Relaxed structures: amorphous SiO2/HfO2 with an oxide layer of 75% Ti and 25% Ra

Each slab has the added oxide between SiO2 below and HfO2 above. Learned potentials melted, quenched and relaxed it. DFT then relaxed only its middle, for up to 12 steps.

A slab (Hf24O110Ra2Si24Ti6), relaxed in r2SCAN:
166
Lattice="10.5 0 0 0 10.5 0 0 0 29" pbc="T T F"
O 9.397 2.346 5.116
O 0.727 4.237 5.15
O 8.346 4.826 5.123
Si 9.644 3.925 5.518
O 1.41 1.772 5.586
O 10.32 10.194 5.607
O 6.551 6.678 5.73
O 3.377 3.662 5.794
Si 10.37 1.303 5.902
Si 1.814 3.294 5.996
O 2.364 9.515 6.111
Si 7.235 5.285 6.24
O 4.699 8.564 6.335
O 6.019 4.172 6.385
Si 0.819 9.331 6.562
O 4.219 6.012 6.655
Si 5.361 7.169 6.722
Si 4.443 4.417 6.777
O 0.429 7.787 6.89
O 9.6 4.135 7.105
Si 3.451 9.07 7.239
O 9.992 1.498 7.484
O 1.483 3.366 7.594
O 7.773 5.666 7.749
O 2.749 7.837 8.077
O 0.869 9.965 8.062
Si 0.24 4.218 8.224
Si 1.226 7.245 8.239
O 5.928 7.349 8.25
O 4.053 10.207 8.242
O 4.112 3.984 8.302
O 0.948 5.666 8.335
Si 10.428 0.563 8.737
Si 7.273 6.711 8.869
O 8.462 7.738 9.324
O 6.459 10.095 9.402
O 9.137 10.317 9.438
O 0.591 7.74 9.622
O 10.287 3.692 9.663
Si 4.856 10.024 9.671
Si 3.652 4.374 9.802
O 0.757 1.347 9.907
O 3.562 5.988 10.033
O 2.299 3.569 10.157
O 6.874 5.905 10.197
O 4.456 8.584 10.324
Si 9.704 7.508 10.382
Si 7.763 10.324 10.358
Si 0.898 2.854 10.522
O 4.475 0.734 10.703
O 7.804 1.321 10.922
O 4.688 3.726 10.857
O 9.388 6.043 11.021
Si 3.921 7.236 11.023
O 8.018 3.786 11.166
Si 7.935 5.356 11.291
O 9.931 8.487 11.632
O 7.525 9.361 11.674
Ti 4.553 2.193 11.8
O 2.59 7.676 11.879
Si 7.672 2.468 12.015
O 0.776 2.915 12.129
O 4.973 6.672 12.109
O 6.135 2.489 12.558
O 7.381 5.748 12.75
O 2.158 5.35 12.926
O 3.107 2.114 13.003
Si 10.442 8.844 13.092
O 1.06 10.007 13.055
O 8.687 2.374 13.241
Si 5.979 6.33 13.306
Si 2.205 6.946 13.264
Ti 1.5 3.843 13.641
Ti 7.324 9.283 13.551
Ti 1.858 0.964 13.795
O 0.682 7.483 13.794
O 6.483 0.233 13.884
O 9.2 9.282 14.008
O 6.39 7.684 14.092
O 10.456 4.69 14.22
O 5.289 5.108 14.237
O 3.239 7.136 14.451
O 0.734 2.186 14.709
Hf 9.208 3.06 14.982
O 5.653 2.346 15.206
Si 5.994 3.911 15.246
O 7.561 4.185 15.185
O 2.525 0.508 15.331
O 2.638 3.844 15.33
Hf 10.252 6.147 15.7
Ti 6.713 0.888 15.817
O 8.428 1.456 15.839
Hf 3.661 5.77 15.865
O 7.137 9.5 15.881
O 8.635 7.206 15.964
O 1.677 6.119 16.403
O 5.12 7.102 16.383
Ti 6.765 7.793 16.517
Hf 2.187 2.135 16.598
O 5.223 4.424 16.59
O 9.725 4.431 16.62
Ra 9.795 9.826 16.803
O 0.458 1.678 17.524
O 6.544 1.151 17.644
O 3.446 1.146 17.774
O 3.59 5.759 18.026
O 7.212 6.289 17.969
O 10.342 6.539 17.959
O 6.324 8.636 18.167
O 2.35 3.405 18.36
Hf 8.866 5.052 18.391
Hf 1.623 5.321 18.367
Hf 5.498 5.108 18.522
O 7.387 3.785 18.659
O 1.132 9.035 18.725
Ra 3.707 8.851 18.998
O 10.451 4.08 19.225
Hf 6.819 1.985 19.379
O 8.834 8.819 19.353
Hf 0.094 2.124 19.46
Hf 3.554 2.104 19.492
O 5.084 3.425 19.472
Hf 7.236 7.66 19.602
Hf 0.026 7.807 19.619
O 8.766 1.379 19.867
O 1.625 6.375 20.011
O 5.493 6.444 20.023
O 5.181 0.907 20.065
O 1.771 1.225 20.094
O 8.764 6.26 20.081
O 3.518 2.35 21.695
O 0.012 2.354 21.697
O 7.019 2.352 21.695
O 0.011 7.605 21.709
O 3.518 7.601 21.707
O 7.019 7.604 21.708
O 0.021 5.078 21.902
O 3.521 5.076 21.898
O 7.022 5.077 21.9
O 0.019 10.325 21.895
O 3.52 10.323 21.892
O 7.021 10.323 21.895
Hf 1.77 0.939 22.178
Hf 5.272 0.938 22.178
Hf 8.769 0.941 22.18
Hf 1.77 6.191 22.192
Hf 5.272 6.19 22.192
Hf 8.77 6.194 22.195
Hf 0.02 3.602 23.284
Hf 3.521 3.601 23.281
Hf 7.021 3.601 23.283
Hf 0.019 8.858 23.291
Hf 3.52 8.857 23.287
Hf 7.02 8.856 23.29
O 1.769 2.308 23.649
O 5.27 2.307 23.65
O 8.768 2.309 23.655
O 1.774 4.749 23.715
O 5.271 4.748 23.713
O 8.772 4.75 23.716
O 1.767 7.562 23.662
O 5.269 7.561 23.663
O 8.767 7.562 23.67
O 1.771 10.004 23.709
O 5.269 10.004 23.71
O 8.77 10.005 23.712

A slab (Hf24O110Ra2Si24Ti6), relaxed in r2SCAN:
166
Lattice="10.5 0 0 0 10.5 0 0 0 29" pbc="T T F"
O 9.19 0.723 5.124
O 6.332 1.3 5.103
O 3.861 0.31 5.266
O 1.359 10.039 5.35
O 3.289 8.157 5.53
O 3.444 5.372 5.683
Si 7.74 1.018 5.877
Si 2.856 9.693 5.912
Si 10.483 0.13 5.995
Si 4.929 1.329 5.957
O 4.402 2.863 6.037
Si 3.821 6.833 6.309
O 5.456 6.79 6.326
Si 3.469 4.04 6.632
O 7.414 4.981 6.596
O 1.947 3.514 6.682
O 8.003 7.577 6.692
O 7.447 10.14 6.659
O 9.841 3.925 6.83
O 0.426 1.409 6.865
O 7.867 2.301 6.864
O 9.927 9.384 6.868
Si 6.879 6.454 7.021
Si 0.567 2.962 7.256
Si 8.284 3.799 7.292
Si 8.409 9.022 7.297
O 5.157 0.792 7.49
O 3.045 9.826 7.543
O 3.082 6.84 7.787
O 3.98 4.497 8.137
O 5.314 8.679 8.31
Si 4.472 10.071 8.316
O 6.716 6.516 8.64
O 0.556 2.949 8.874
O 8.104 3.951 8.884
O 8.279 9.181 8.889
Si 3.401 5.794 8.989
Si 5.708 7.519 9.399
O 4.481 6.605 9.907
O 8.898 6.69 9.945
O 4.284 10.423 9.911
O 2.206 5.42 10.018
O 1.979 0.889 10.059
Si 0.785 1.968 10.126
Si 8.381 5.103 10.086
Si 8.272 8.22 10.226
O 6.665 8.064 10.538
O 9.921 1.215 10.582
O 9.526 4.324 10.899
Si 3.208 0.441 11.023
O 7.126 5.158 11.076
O 1.2 2.935 11.357
O 8.82 9.063 11.477
Si 2.205 5.519 11.667
O 3.714 1.688 11.958
Si 0.027 3.847 12.024
O 2.388 7.101 11.954
O 2.734 9.745 12.058
O 5.646 3.441 12.225
O 3.292 4.444 12.166
Ti 9.366 1.096 12.314
O 7.657 0.789 12.486
Si 6.478 4.807 12.501
O 0.843 5.15 12.513
Si 4.123 3.135 12.646
O 5.447 6.07 12.75
O 5.98 8.77 12.754
Si 2.466 8.379 12.926
Ti 7.62 9.473 13.029
O 9.825 2.785 13.053
Si 5.323 7.489 13.473
O 10.087 0.004 13.669
O 7.463 4.569 13.753
O 3.801 8.043 13.826
O 8.867 8.17 13.868
O 1.166 8.492 13.907
O 4.062 3.062 14.267
Si 10.181 8.999 14.378
O 7.344 9.918 14.788
O 5.979 7.359 14.936
Ra 0.724 1.942 15.51
Ti 7.867 4.652 15.605
O 3.811 6.014 15.553
Ra 5.353 0.885 15.747
O 8.38 6.309 15.667
Ti 4.189 4.337 15.844
Hf 7.743 8.166 15.87
O 9.809 9.068 15.985
O 9.312 3.707 16.162
O 6.081 3.977 16.185
Ti 4.338 7.804 16.158
O 3.223 9.202 16.231
O 2.683 3.51 16.407
O 5.946 8.729 16.831
O 3.934 7.433 17.907
O 8.127 7.83 17.924
O 0.949 10.427 17.887
O 4.725 2.26 17.979
O 4.302 4.836 18.005
O 7.814 5.083 17.95
O 0.763 2.591 18.07
O 7.847 2.565 18.118
O 0.814 5.105 18.08
O 0.919 7.903 18.136
O 7.849 10.296 18.064
Hf 9.56 3.923 18.312
Hf 2.616 9.159 18.312
Hf 9.782 9.181 18.289
Hf 6.141 3.828 18.389
Hf 2.433 3.925 18.383
O 4.571 10.056 18.373
Ti 6.31 9.316 18.639
Hf 7.882 6.514 19.509
Hf 0.912 1.247 19.572
Hf 4.451 1.188 19.632
Hf 7.959 1.268 19.613
Hf 4.29 6.397 19.604
Hf 0.836 6.527 19.593
O 2.621 0.14 19.765
O 9.707 0.12 19.754
O 6.102 5.413 19.76
O 9.554 5.402 19.795
O 2.585 5.378 19.871
O 6.159 7.936 19.899
O 6.259 0.151 19.992
O 2.672 2.644 19.966
O 9.626 2.677 20.03
O 2.696 7.927 20.045
O 9.63 7.944 20.004
O 6.14 2.678 20.09
O 0.9 1.539 21.699
O 4.397 1.54 21.701
O 7.899 1.539 21.7
O 0.901 6.79 21.703
O 4.398 6.789 21.704
O 7.896 6.791 21.704
O 0.897 4.061 21.892
O 4.398 4.061 21.896
O 7.899 4.061 21.895
O 0.898 9.311 21.894
O 4.401 9.313 21.893
O 7.897 9.311 21.897
Hf 2.647 2.943 22.184
Hf 6.148 2.944 22.185
Hf 9.648 2.943 22.184
Hf 2.649 8.194 22.187
Hf 6.147 8.192 22.19
Hf 9.648 8.193 22.189
Hf 0.899 0.278 23.28
Hf 4.4 0.278 23.282
Hf 7.899 0.277 23.283
Hf 0.899 5.527 23.282
Hf 4.397 5.527 23.285
Hf 7.898 5.527 23.283
O 2.647 1.567 23.657
O 6.149 1.561 23.652
O 9.648 1.563 23.653
O 2.645 4.376 23.711
O 6.149 4.372 23.714
O 9.649 4.374 23.712
O 2.648 6.818 23.66
O 6.145 6.812 23.66
O 9.648 6.814 23.657
O 2.65 9.627 23.71
O 6.147 9.621 23.719
O 9.649 9.623 23.715

A slab (Hf24O110Ra2Si24Ti6), relaxed in r2SCAN:
166
Lattice="10.5 0 0 0 10.5 0 0 0 29" pbc="T T F"
O 3.067 4.83 5.149
O 4.667 7.1 5.218
O 5.625 4.54 5.269
O 2.52 8.545 5.345
O 5.421 1.825 5.53
O 1.335 2.779 5.559
O 0.708 10.421 5.602
Si 4.436 5.567 5.663
O 0.04 7.7 5.679
O 4.965 9.688 5.662
O 9.241 5.176 5.79
O 7.597 3.036 6.028
Si 4.02 8.399 5.954
O 3.071 0.876 6.051
Si 5.995 3.208 6.134
Si 1.106 8.886 6.062
Si 1.522 1.25 6.165
Si 2.011 4.146 6.191
Si 4.64 0.647 6.296
Si 10.241 6.297 6.457
O 1.077 5.396 6.645
Si 8.636 4.002 6.759
O 4.352 5.691 7.284
O 9.753 3.099 7.5
O 2.792 3.655 7.545
O 3.855 8.33 7.583
O 1.115 1.322 7.71
O 5.402 3.393 7.659
O 1.316 8.785 7.689
O 5.012 0.699 7.88
O 7.817 4.798 7.915
O 9.558 6.74 7.877
Si 4.153 4.334 8.143
Si 10.461 2.067 8.518
Si 2.661 8.774 8.606
Si 8.626 5.834 8.845
O 3.074 10.126 9.325
Si 4.332 0.639 9.36
O 9.042 1.799 9.379
O 9.819 4.989 9.531
O 3.58 2.069 9.641
O 4.62 4.57 9.685
O 7.886 6.93 9.766
O 2.065 7.812 9.831
O 0.849 1.931 9.912
O 1.792 4.126 10.273
Si 2.232 2.544 10.435
O 7.139 3.366 10.373
O 5.347 0.128 10.506
Si 8.549 2.581 10.715
Si 0.331 4.684 10.73
O 9.982 8.279 10.72
Si 5.754 4.168 10.815
Si 8.397 7.926 10.987
Si 0.976 7.691 11.06
O 7.478 9.257 11.19
O 9.8 3.603 11.451
O 6.245 5.553 11.465
O 0.733 6.061 11.485
Si 6.058 9.882 11.802
O 4.993 3.288 11.942
O 2.545 2.259 11.99
O 8.458 1.739 12.072
O 8.302 7 12.311
O 5.255 8.578 12.381
O 1.594 8.109 12.469
Si 3.589 3.246 12.791
Si 7.194 5.886 12.752
O 6.083 0.47 13.015
O 2.902 4.666 12.978
O 7.946 4.544 13.212
Ti 2.122 6.388 13.334
Ti 8.98 3.02 13.388
Si 5.139 7.754 13.808
O 6.238 6.542 13.863
O 3.68 7.109 14.034
O 4.056 2.428 14.137
O 0.05 2.96 14.213
Ti 5.901 1.639 14.487
O 7.767 2.065 14.535
O 1.067 6.194 14.632
O 5.512 8.724 15.035
Ra 0.562 10.132 15.365
O 5.911 3.247 15.662
O 8.893 4.46 15.796
O 2.914 9.262 15.893
O 5.486 0.759 16.011
Ti 3.602 2.845 16.048
O 2.349 4.084 16.023
Ti 7.751 3.168 16.153
Hf 0.269 3.677 16.211
O 2.444 1.504 16.28
Ti 4.528 9.505 16.382
O 9.441 2.039 16.457
Ra 2.428 6.719 16.997
O 4.72 8.176 17.712
O 0.185 5.162 17.776
O 0.171 8.056 17.776
O 4.135 2.663 17.889
O 0.738 2.723 18.032
O 7.5 2.693 17.97
O 4.491 5.375 18.046
O 4.138 0.12 18.137
O 0.611 0.198 18.104
O 7.655 7.895 18.064
O 7.627 0.221 18.172
O 7.606 5.382 18.152
Hf 2.359 1.383 18.439
Hf 5.864 1.369 18.44
Hf 9.377 1.417 18.445
Hf 9.318 6.718 18.429
Hf 5.982 6.668 18.496
O 2.411 8.168 19.451
Hf 0.637 9.152 19.519
Hf 7.6 4.03 19.649
Hf 0.699 4.14 19.596
Hf 4.097 4.139 19.574
Hf 4.099 9.166 19.638
Hf 7.656 9.248 19.63
O 2.443 2.846 19.805
O 5.835 2.862 19.798
O 9.354 2.893 19.772
O 5.882 0.14 20.049
O 2.347 5.323 20.003
O 5.873 8.075 19.968
O 9.387 8.061 19.963
O 2.395 0.12 20.061
O 9.389 0.093 20.052
O 5.922 5.385 20.132
O 9.435 5.404 20.068
O 0.64 4.226 21.733
O 4.138 4.224 21.735
O 7.637 4.225 21.733
O 0.639 9.476 21.731
O 4.138 9.474 21.733
O 7.639 9.475 21.73
O 0.64 1.503 21.926
O 4.14 1.502 21.927
O 7.639 1.502 21.925
O 0.64 6.752 21.927
O 4.139 6.751 21.93
O 7.64 6.751 21.926
Hf 2.389 0.389 22.216
Hf 5.889 0.389 22.215
Hf 9.39 0.39 22.215
Hf 2.389 5.638 22.218
Hf 5.889 5.638 22.218
Hf 9.39 5.638 22.217
Hf 0.64 2.974 23.316
Hf 4.14 2.974 23.317
Hf 7.639 2.974 23.316
Hf 0.64 8.226 23.316
Hf 4.14 8.224 23.317
Hf 7.64 8.224 23.314
O 2.39 1.827 23.741
O 5.889 1.828 23.741
O 9.389 1.827 23.739
O 2.387 4.269 23.693
O 5.889 4.27 23.692
O 9.389 4.268 23.689
O 2.389 7.078 23.742
O 5.891 7.079 23.74
O 9.39 7.077 23.741
O 2.387 9.519 23.69
O 5.89 9.52 23.689
O 9.388 9.518 23.687

A slab (Hf24O110Ra2Si24Ti6), relaxed in r2SCAN:
166
Lattice="10.5 0 0 0 10.5 0 0 0 29" pbc="T T F"
O 4.816 9.271 5.099
O 5.303 1.534 5.225
O 2.946 6.941 5.322
O 7.318 10.379 5.31
O 1.127 8.597 5.413
O 5.71 4.229 5.526
Si 5.718 0.02 5.672
O 1.994 0.681 5.742
O 5.503 6.865 5.807
Si 4.252 7.87 5.815
O 0.053 6.23 5.889
O 7.854 5.862 6.025
Si 1.434 7.113 6.008
O 9.991 10.393 6.016
Si 5.011 2.874 6.107
O 3.381 3.003 6.073
O 0.699 2.908 6.182
Si 1.025 9.971 6.241
Si 8.499 0.38 6.322
O 8.59 2.023 6.3
Si 6.28 5.552 6.313
Si 2.096 2.129 6.498
Si 9.253 5.872 6.857
Si 9.8 2.844 7.029
O 5.594 0.103 7.296
O 3.852 8.416 7.281
O 9.397 4.352 7.396
O 1.685 7.072 7.627
O 5.571 2.79 7.652
O 1.512 9.627 7.771
O 8.112 10.235 7.765
O 6.005 5.307 7.914
O 2.183 1.842 8.103
O 9.069 6.907 8.12
Si 2.499 8.381 8.163
O 10.091 1.973 8.366
Si 6.66 10.375 8.477
Si 5.738 3.947 8.79
Si 0.981 1.759 9.209
O 6.53 8.958 9.257
O 6.534 0.994 9.627
O 4.41 4.285 9.679
Si 9.238 6.734 9.709
O 2.866 8.308 9.725
O 6.939 3.761 9.878
O 0.789 0.411 10.119
O 0.084 7.546 10.116
O 1.312 2.971 10.212
O 9.553 5.231 10.245
O 8.922 9.755 10.302
Si 7.541 8.93 10.53
O 7.997 7.364 10.604
Si 6.27 0.842 11.233
Si 4.259 4.92 11.18
O 4.247 6.566 11.203
Si 3.221 7.843 11.246
Si 10.147 10.382 11.156
O 4.704 1.06 11.5
Si 6.94 3.678 11.521
Si 0.401 7.581 11.691
O 6.77 9.826 11.674
Si 1.706 3.227 11.76
O 2.906 4.331 11.829
O 7.008 2.108 11.923
Si 9.671 4.955 11.857
O 5.577 4.429 12.016
O 1.915 7.174 11.99
O 9.674 1.051 12.128
O 0.179 9.132 12.146
O 3.503 9.155 12.14
O 8.186 4.443 12.241
O 0.35 3.967 12.347
O 2.16 1.85 12.478
O 9.992 6.47 12.508
Ti 3.462 0.489 12.669
Ti 9.266 1.085 13.95
O 4.148 0.535 14.256
O 8.378 2.573 14.416
O 8.108 10.31 14.353
O 0.316 0.504 14.838
Ra 0.822 8.384 15.137
Ra 7.281 6.424 15.804
O 2.412 1.913 16.028
Ti 7.733 2.903 16.128
Ti 7.481 10.161 16.149
O 6.397 1.192 16.186
O 6.228 3.87 16.239
Hf 4.048 0.85 16.293
O 6.195 8.968 16.384
O 9.13 9.009 16.422
O 2.684 9.768 16.425
Ti 0.794 1.198 16.523
O 8.93 4.386 16.499
O 9.6 1.893 16.729
O 4.117 2.443 17.996
O 0.814 7.872 17.988
O 0.683 10.457 18.042
O 1.055 2.521 18.135
O 7.012 5.462 18.108
O 7.702 2.784 18.18
Hf 9.753 3.65 18.182
O 0.989 4.94 18.168
O 4.02 4.936 18.236
O 4.249 7.819 18.164
O 4.391 10.386 18.157
O 7.726 10.405 18.154
O 7.728 7.88 18.322
Hf 5.85 3.813 18.362
Hf 2.563 8.982 18.382
Hf 9.488 8.964 18.434
Hf 5.976 8.928 18.557
Ti 2.541 3.752 18.7
Hf 0.757 6.368 19.618
Hf 0.776 1.153 19.737
Hf 4.284 1.191 19.722
Hf 7.76 1.246 19.671
Hf 4.228 6.366 19.704
Hf 7.693 6.369 19.712
O 9.568 2.244 19.781
O 5.963 2.286 19.852
O 9.405 4.941 19.879
O 2.464 7.467 19.889
O 9.572 7.466 19.861
O 2.554 2.342 20.03
O 5.93 7.501 20.031
O 2.481 10.234 20.037
O 9.52 10.24 20.111
O 2.467 4.928 20.19
O 5.876 4.926 20.194
O 5.995 10.251 20.151
O 0.725 0.846 21.803
O 7.72 0.847 21.798
O 4.224 0.851 21.797
O 0.722 6.096 21.807
O 4.227 6.1 21.805
O 7.722 6.097 21.807
O 0.725 3.569 21.998
O 4.219 3.574 21.999
O 7.721 3.572 21.998
O 0.722 8.821 21.994
O 4.221 8.825 22.002
O 7.723 8.819 21.997
Hf 2.472 4.685 22.291
Hf 5.971 4.687 22.292
Hf 9.474 4.686 22.289
Hf 2.471 9.937 22.284
Hf 5.973 9.934 22.285
Hf 9.472 9.935 22.284
Hf 0.722 2.1 23.385
Hf 4.221 2.097 23.384
Hf 7.72 2.099 23.382
Hf 7.723 7.348 23.389
Hf 0.722 7.353 23.386
Hf 4.221 7.35 23.389
O 2.479 0.804 23.757
O 5.973 0.804 23.756
O 9.465 0.807 23.754
O 2.47 3.244 23.817
O 5.968 3.244 23.813
O 9.473 3.246 23.809
O 2.478 6.057 23.761
O 5.972 6.054 23.766
O 9.474 6.056 23.762
O 2.468 8.497 23.811
O 5.973 8.494 23.81
O 9.473 8.498 23.81

A slab (Hf24O110Ra2Si24Ti6), relaxed in r2SCAN:
166
Lattice="10.5 0 0 0 10.5 0 0 0 29" pbc="T T F"
O 3.835 1.949 5.218
O 5.42 7.312 5.216
O 4.566 9.791 5.3
O 7.179 9.641 5.378
O 4.214 4.76 5.465
O 2.009 0.063 5.651
O 0.617 8.298 5.708
O 9.753 10.49 5.709
O 0.619 5.64 5.844
O 2.869 7.014 5.755
Si 5.799 8.831 5.783
Si 3.579 0.453 5.861
Si 4.319 6.324 5.96
O 7.817 1.751 6.067
Si 3.627 3.347 6.064
Si 8.202 0.136 6.19
O 2.006 3.444 6.241
Si 0.658 9.84 6.206
Si 1.352 7.005 6.304
O 9.778 3.491 6.352
Si 0.667 4.243 6.674
Si 8.435 2.931 7.052
O 3.978 0.544 7.439
O 5.976 8.555 7.376
O 4.425 3.103 7.459
O 7.401 4.099 7.575
O 4.625 6.351 7.563
O 0.725 9.852 7.815
O 8.092 10.269 7.784
O 1.272 7.04 7.937
Si 4.677 1.736 8.298
O 0.771 4.534 8.272
O 8.822 2.155 8.418
Si 5.634 7.336 8.389
O 6.238 1.427 8.622
Si 7.788 0.97 8.833
O 6.863 6.361 8.838
Si 7.023 4.76 9.037
Si 1.494 5.796 9.005
O 3.027 5.347 9.342
Si 0.881 10.311 9.325
O 1.208 1.427 9.525
O 5.576 4.224 9.608
O 3.93 1.691 9.706
O 4.904 7.988 9.699
O 2.362 9.902 9.935
O 8.247 4.463 10.084
Si 2.611 0.986 10.273
Si 4.218 4.803 10.324
O 10.188 9.854 10.296
O 7.897 0.564 10.362
O 0.789 6.207 10.408
Si 4.346 7.564 11.185
O 3.478 3.725 11.26
O 4.733 5.992 11.279
Si 9.028 10.398 11.3
O 2.723 7.656 11.368
Si 8.851 4.49 11.592
O 2.667 1.283 11.849
Si 1.391 6.857 11.783
O 10.368 3.975 11.941
O 8.367 9.123 12.034
O 9.559 1.105 12.284
Si 3.552 2.547 12.357
O 8.514 5.874 12.353
O 4.975 8.391 12.411
O 7.948 3.417 12.513
O 0.256 7.676 12.572
O 5.055 2.158 12.668
O 1.81 5.723 12.914
Si 8.559 2.003 13.221
Ti 9.026 7.924 13.216
O 7.291 1.005 13.342
Ti 1.169 4.084 13.289
O 2.711 3.096 13.628
Si 5.844 1.453 13.906
Ti 7.4 5.114 13.953
O 5.773 5.429 13.961
Ti 4.735 8.885 14.188
O 4.983 0.185 14.38
O 8.087 6.88 14.534
O 9.127 2.58 14.607
O 9.515 9.008 14.552
O 6.1 2.611 14.988
O 0.772 4.155 15.025
O 3.247 8.507 15.122
O 5.738 8.1 15.454
Ra 0.718 6.972 15.631
O 0.366 0.887 15.731
O 7.654 4.802 15.807
Ra 4.112 4.148 16.101
Ti 0.322 2.575 16.151
O 7.836 0.718 16.316
Hf 9.421 10.046 16.309
Hf 7.66 2.666 16.377
Hf 7.191 6.787 16.441
Hf 4.115 8.054 16.955
O 8.121 8.482 17.013
O 2.728 6.562 17.11
O 5.372 6.397 17.23
O 0.394 9.025 17.318
O 9.502 2.876 17.377
O 1.47 2.508 17.616
O 4.004 2.104 17.798
O 6.409 2.949 17.782
O 5.613 9.273 17.896
O 3.07 9.757 17.992
O 0.292 5.941 18.191
Ti 2.7 1.026 18.396
O 7.632 6.114 18.361
O 9.147 0.045 18.557
Hf 7.548 9.348 18.803
O 3.937 4.86 18.969
Hf 2.263 6.061 19.017
O 3.934 7.518 19.214
Hf 0.203 9.358 19.248
Hf 5.349 2.415 19.335
Hf 0.085 2.861 19.302
Hf 5.601 5.98 19.29
Hf 9.336 6.028 19.476
O 9.083 8.145 19.591
Hf 4.567 9.46 19.576
O 6.408 0.579 19.749
O 1.096 0.832 19.676
O 9.168 4.096 19.774
O 3.779 0.864 19.892
O 1.419 4.233 19.868
O 1.37 7.762 19.893
O 6.388 7.957 19.921
O 6.293 4.213 19.965
O 0.006 2.52 21.501
O 5.252 2.536 21.5
O 0.01 6.023 21.503
O 5.255 6.026 21.5
O 0.003 9.529 21.496
O 5.253 9.523 21.493
O 2.53 2.53 21.7
O 7.78 2.529 21.695
O 2.533 6.027 21.696
O 7.785 6.024 21.689
O 2.53 9.528 21.688
O 7.777 9.525 21.699
Hf 1.415 0.777 21.982
Hf 6.668 0.778 21.982
Hf 1.417 4.278 21.987
Hf 6.664 4.278 21.985
Hf 1.417 7.778 21.98
Hf 6.666 7.773 21.981
Hf 4.001 2.529 23.086
Hf 9.251 2.525 23.084
Hf 4.002 6.028 23.085
Hf 9.25 6.024 23.083
Hf 4.001 9.527 23.076
Hf 9.253 9.524 23.081
O 5.293 0.779 23.448
O 0.044 7.78 23.45
O 0.044 0.773 23.455
O 2.854 0.776 23.507
O 8.104 0.778 23.509
O 0.044 4.273 23.457
O 2.853 4.281 23.517
O 5.295 4.281 23.46
O 8.103 4.278 23.511
O 2.854 7.781 23.507
O 5.295 7.778 23.453
O 8.104 7.771 23.509
